Relaxed surfaces of HfZr5N8 (Cm)

Miller indices refer to the conventional cell with roughly a = 10.4 Å, b = 3.1 Å, c = 10.5 Å, beta = 90.0°. A slab's termination, or an adsorbate's site, needn't be the most stable one. Unless it was free, the lattice is the bulk crystal's, which may come from another functional.

A (001) slab (2 Hf, 16 N and 10 Zr atoms), relaxed in r2SCAN with the first 12 atoms held:
28
Lattice="3.1234 0 0 0 10.4418 0 0 0 25.4666" pbc="T T F"
Zr 1.562 1.383 10.895
Zr 0 6.604 10.895
N 0 2.833 11.396
N 1.562 8.054 11.396
N 1.562 0.271 12.753
Zr 1.562 4.026 12.75
N 0 5.492 12.753
Zr 0 9.247 12.75
N 0 2.803 14.087
N 1.562 8.024 14.087
Hf 1.562 1.377 14.592
Hf 0 6.598 14.592
N 1.562 10.239 7.511
Zr 0 0.958 7.999
N 1.562 2.553 8.781
N 0 7.575 9.01
Zr 1.562 8.837 9.169
Zr 0 3.842 9.558
N 0 0.161 9.979
N 1.562 5.13 10.29
N 0 10.354 15.182
N 1.562 5.378 15.482
Zr 1.562 9.056 15.909
Zr 0 3.599 16.307
N 1.562 2.337 16.465
N 0 7.761 16.678
Zr 1.562 6.167 17.465
N 0 5.009 17.955

A (010) slab (7 Hf, 56 N and 35 Zr atoms), relaxed in r2SCAN:
98
Lattice="10.4654 0 0 0.0134 10.4418 0 0 0 24.3701" pbc="T T F"
N 7.984 4.584 7.152
N 2.728 5.871 7.157
N 4.227 2.911 7.503
Zr 4.686 6.592 7.546
N 9.437 7.555 7.547
N 10.189 0.17 7.605
Zr 6.067 3.754 7.638
Hf 9.874 3.853 7.618
Zr 0.792 6.687 7.643
N 4.924 10.247 7.572
Zr 8.45 0.998 7.664
N 1.285 3.024 7.658
N 6.553 7.447 7.664
Zr 3.179 9.422 7.667
Zr 2.849 4.172 8.522
Zr 8.078 6.303 8.599
N 5.129 5.177 8.938
N 4.041 7.996 8.923
N 2.624 0.259 9.042
Zr 4.512 1.449 8.966
Zr 0.854 1.497 8.96
N 9.262 2.439 8.954
N 10.325 5.267 8.972
Zr 6.077 8.96 8.953
Hf 9.761 8.997 9.003
N 7.887 10.167 9.03
N 6.49 2.463 9.095
N 1.255 7.976 9.097
N 7.799 4.96 10.548
N 2.556 5.458 10.533
N 5.467 0.179 10.602
Zr 7.43 1.078 10.644
N 3.892 2.81 10.593
Zr 4.32 6.701 10.65
N 9.131 7.632 10.596
Zr 2.193 9.351 10.65
N 0.219 10.243 10.616
N 1.056 2.762 10.719
Hf 9.555 3.733 10.671
Zr 5.932 3.949 10.668
Zr 0.702 6.476 10.67
N 6.315 7.671 10.706
N 2.562 0.271 12.185
Zr 0.599 1.325 12.185
Zr 4.366 1.483 12.185
N 9.029 2.383 12.185
N 6.366 2.509 12.185
Zr 2.378 3.969 12.185
N 10.458 5.091 12.185
N 5.24 5.333 12.185
Zr 7.626 6.45 12.185
N 1.129 7.924 12.185
N 3.807 8.072 12.185
Hf 9.614 8.947 12.185
Zr 5.866 9.099 12.185
N 7.836 10.156 12.185
Zr 7.43 1.078 13.726
N 1.056 2.762 13.651
Hf 9.555 3.733 13.699
Zr 5.932 3.949 13.702
Zr 0.702 6.476 13.7
Zr 4.32 6.701 13.72
N 6.315 7.671 13.664
Zr 2.193 9.351 13.72
N 5.467 0.179 13.768
N 3.892 2.81 13.777
N 7.799 4.96 13.822
N 2.556 5.458 13.837
N 9.131 7.632 13.774
N 0.219 10.243 13.754
N 2.624 0.259 15.328
N 6.49 2.463 15.276
N 1.255 7.976 15.273
N 7.887 10.167 15.34
Zr 4.512 1.449 15.404
Zr 0.854 1.497 15.41
N 9.262 2.439 15.416
N 5.129 5.177 15.432
N 10.325 5.267 15.399
N 4.041 7.996 15.447
Zr 6.077 8.96 15.417
Hf 9.761 8.997 15.368
Zr 2.849 4.172 15.849
Zr 8.078 6.303 15.772
Zr 8.45 0.998 16.706
N 1.285 3.024 16.712
Zr 6.067 3.754 16.732
Zr 0.792 6.687 16.727
N 6.553 7.447 16.706
Zr 3.179 9.422 16.703
N 10.189 0.17 16.766
Hf 9.874 3.853 16.752
Zr 4.686 6.592 16.824
N 9.437 7.555 16.823
N 4.924 10.247 16.798
N 4.227 2.911 16.867
N 7.984 4.584 17.218
N 2.728 5.871 17.213

A (001) slab (1 Hf, 8 N and 5 Zr atoms), relaxed in r2SCAN with the first 6 atoms held:
14
Lattice="3.1234 0 0 1.5617 5.2209 0 0 0 24.1115" pbc="T T F"
N 3.123 0.006 10.087
Zr 3.123 3.846 10.858
N 1.562 2.389 11.359
Zr 3.123 1.197 12.716
N 3.123 4.956 12.715
N 1.562 2.395 14.062
N 1.562 0.314 7.583
Zr 1.562 4.323 7.997
N 3.123 2.845 8.781
Hf 1.562 1.454 9.359
Zr 3.123 3.899 14.702
N 3.123 0.064 15.201
Zr 1.562 1.519 15.979
N 3.123 2.735 16.448

A (20-3) slab (8 Hf, 64 N and 40 Zr atoms), relaxed in r2SCAN with the first 46 atoms held:
112
Lattice="6.2467 0 0 -1.5617 18.8262 0 0 0 26.6091" pbc="T T F"
N 0 5.955 11.328
N 3.123 5.955 11.328
Zr 1.562 4.471 11.708
Zr 4.685 4.471 11.708
N 0 2.899 11.835
N 3.123 2.899 11.835
Zr 1.562 7.699 11.781
Zr 4.685 7.699 11.781
Hf 1.562 13.765 11.783
Hf 4.685 13.765 11.783
Zr 0 10.87 11.895
Zr 3.123 10.87 11.895
Zr 0 16.927 11.885
Zr 3.123 16.927 11.885
Zr 1.562 1.329 11.957
Zr 4.685 1.329 11.957
N 1.562 18.671 12.347
N 4.685 18.671 12.347
N 1.562 15.707 12.698
N 4.685 15.707 12.698
N 0 12.861 12.996
N 3.123 12.861 12.996
N 1.562 10.151 13.305
N 4.685 10.151 13.305
N 0 7.462 13.572
N 3.123 7.462 13.572
N 1.562 4.575 13.871
N 4.685 4.575 13.871
N 1.562 1.615 14.23
N 4.685 1.615 14.23
Zr 0 0.131 14.61
Zr 3.123 0.131 14.61
Zr 0 3.359 14.683
Zr 3.123 3.359 14.683
Hf 0 9.425 14.686
Hf 3.123 9.425 14.686
N 0 17.385 14.737
N 3.123 17.385 14.737
Zr 1.562 6.53 14.797
Zr 4.685 6.53 14.797
Zr 1.562 12.587 14.787
Zr 4.685 12.587 14.787
Zr 1.562 15.815 14.86
Zr 4.685 15.815 14.86
N 0 14.331 15.249
N 3.123 14.331 15.249
N 0.002 0.424 7.923
N -0.006 16.222 7.941
N 3.132 16.221 7.942
N 1.56 13.199 8.176
N 4.688 13.175 8.156
N 4.687 10.244 8.479
N 1.558 10.256 8.481
N 1.553 7.187 8.8
N 4.693 7.187 8.802
Zr -0.001 8.942 8.814
Zr 3.122 8.962 8.807
Zr 4.687 15.147 8.804
Zr 1.562 15.197 8.83
Zr 0.006 12.127 8.927
Zr 3.12 12.14 8.931
Hf -0.088 17.983 8.876
Hf 3.214 17.983 8.875
Zr 0.001 2.109 8.996
Zr 0 5.765 9.187
Zr 3.123 5.829 9.189
N 1.579 4.196 9.288
N 4.667 4.197 9.29
Zr 3.124 2.651 9.541
N 1.666 1.235 9.854
N 4.582 1.237 9.85
N 4.686 17.238 10.123
N 1.564 17.27 10.12
N -0.001 14.509 10.472
N 3.125 14.498 10.464
N 1.561 11.786 10.757
N 4.686 11.785 10.755
N 0 8.88 10.913
N 3.123 8.88 10.91
N 0 11.395 15.652
N 3.123 11.395 15.654
N 1.561 8.534 15.817
N 4.686 8.532 15.815
N 0.002 5.786 16.128
N 3.121 5.796 16.135
N 4.683 3.065 16.438
N 1.562 3.078 16.451
N 3.224 0.217 16.716
N 6.145 0.219 16.713
Zr 3.123 17.637 17.027
N 1.579 16.088 17.282
N 4.668 16.089 17.285
Zr 0 14.523 17.385
Zr 3.123 14.459 17.384
Zr -0.003 8.163 17.649
Zr 3.129 8.15 17.646
Zr -0.001 18.173 17.569
Zr 0.082 2.327 17.734
Zr 3.041 2.328 17.734
Hf 4.685 5.108 17.714
Hf 1.561 5.153 17.742
Zr -0.001 11.344 17.755
Zr 3.123 11.324 17.761
N 1.553 13.097 17.765
N 4.693 13.096 17.767
N 1.558 10.043 18.102
N 4.687 10.033 18.1
N 1.561 7.1 18.41
N 4.688 7.08 18.389
N 0.004 4.116 18.625
N 3.119 4.117 18.625
N 1.558 1.025 18.665

A (203) slab (8 Hf, 64 N and 40 Zr atoms), relaxed in r2SCAN with the first 46 atoms held:
112
Lattice="6.2467 0 0 1.5617 18.8485 0 0 0 26.5954" pbc="T T F"
N 1.562 15.796 11.316
N 4.685 15.796 11.316
Zr 3.123 17.285 11.708
Zr 6.247 17.285 11.708
N 3.123 0.014 11.833
N 6.247 0.014 11.833
Zr 3.123 7.968 11.802
Zr 6.247 7.968 11.802
Zr 3.123 14.051 11.782
Zr 6.247 14.051 11.782
Zr 1.562 4.794 11.914
Zr 4.685 4.794 11.914
Zr 1.562 10.877 11.894
Zr 4.685 10.877 11.894
Hf 1.562 1.568 11.975
Hf 4.685 1.568 11.975
N 3.123 3.034 12.346
N 6.247 3.034 12.346
N 3.123 6.012 12.73
N 6.247 6.012 12.73
N 1.562 8.896 13.024
N 4.685 8.896 13.024
N 3.123 11.596 13.298
N 6.247 11.596 13.298
N 1.562 14.3 13.567
N 4.685 14.3 13.567
N 3.123 17.178 13.868
N 6.247 17.178 13.868
N 1.562 1.29 14.215
N 4.685 1.29 14.215
Zr 3.123 2.779 14.607
Zr 6.247 2.779 14.607
N 1.562 4.357 14.732
N 4.685 4.357 14.732
Zr 1.562 12.31 14.701
Zr 4.685 12.31 14.701
Zr 1.562 18.393 14.681
Zr 4.685 18.393 14.681
Zr 3.123 9.136 14.813
Zr 6.247 9.136 14.813
Zr 3.123 15.219 14.793
Zr 6.247 15.219 14.793
Hf 3.123 5.91 14.874
Hf 6.247 5.91 14.874
N 1.562 7.376 15.245
N 4.685 7.376 15.245
N 6.249 2.451 7.933
N 1.558 5.531 7.948
N 4.69 5.532 7.949
N 3.121 8.555 8.19
N 6.248 8.576 8.168
N 3.121 11.511 8.485
N 6.25 11.521 8.483
Zr 3.124 6.555 8.847
Zr 6.248 6.602 8.819
Zr 1.562 12.827 8.82
Zr 4.685 12.807 8.814
N 3.115 14.588 8.83
N 6.254 14.588 8.832
Zr 1.481 3.755 8.869
Zr 4.767 3.755 8.869
Zr 1.565 9.636 8.929
Zr 4.68 9.624 8.933
Zr 6.248 0.779 9.031
Hf 4.685 15.933 9.215
Hf 1.562 15.991 9.216
N 3.14 17.542 9.301
N 6.229 17.541 9.303
Zr 3.124 0.258 9.553
N 1.662 1.655 9.89
N 4.586 1.654 9.886
N 6.247 4.509 10.143
N 3.126 4.495 10.157
N 1.559 7.228 10.476
N 4.688 7.238 10.468
N 3.123 9.971 10.757
N 6.247 9.973 10.754
N 1.562 12.869 10.918
N 4.685 12.869 10.917
N 1.561 10.317 15.682
N 4.685 10.318 15.684
N 3.123 13.217 15.839
N 6.248 13.218 15.836
N 1.564 15.968 16.117
N 4.682 15.956 16.126
N 3.124 18.69 16.448
N 6.245 18.706 16.438
N 3.225 2.694 16.71
N 6.145 2.692 16.707
Zr 4.685 4.091 17.025
N 3.139 5.648 17.263
N 6.231 5.647 17.265
Zr 1.562 7.207 17.379
Zr 4.685 7.271 17.378
Zr 1.561 3.563 17.564
Zr 0.08 0.583 17.725
Zr 3.042 0.583 17.725
Hf 1.561 10.366 17.749
Zr 1.559 13.541 17.668
Zr 4.691 13.555 17.663
Zr 6.247 16.631 17.747
N 3.116 8.642 17.752
N 6.255 8.642 17.754
Hf 4.684 10.386 17.754
Zr 3.122 16.583 17.773
N 3.119 11.651 18.099
N 6.249 11.66 18.097
N 3.122 14.608 18.423
N 6.25 14.629 18.401
N 1.566 17.658 18.644
N 4.68 17.657 18.643
N 1.56 1.896 18.661
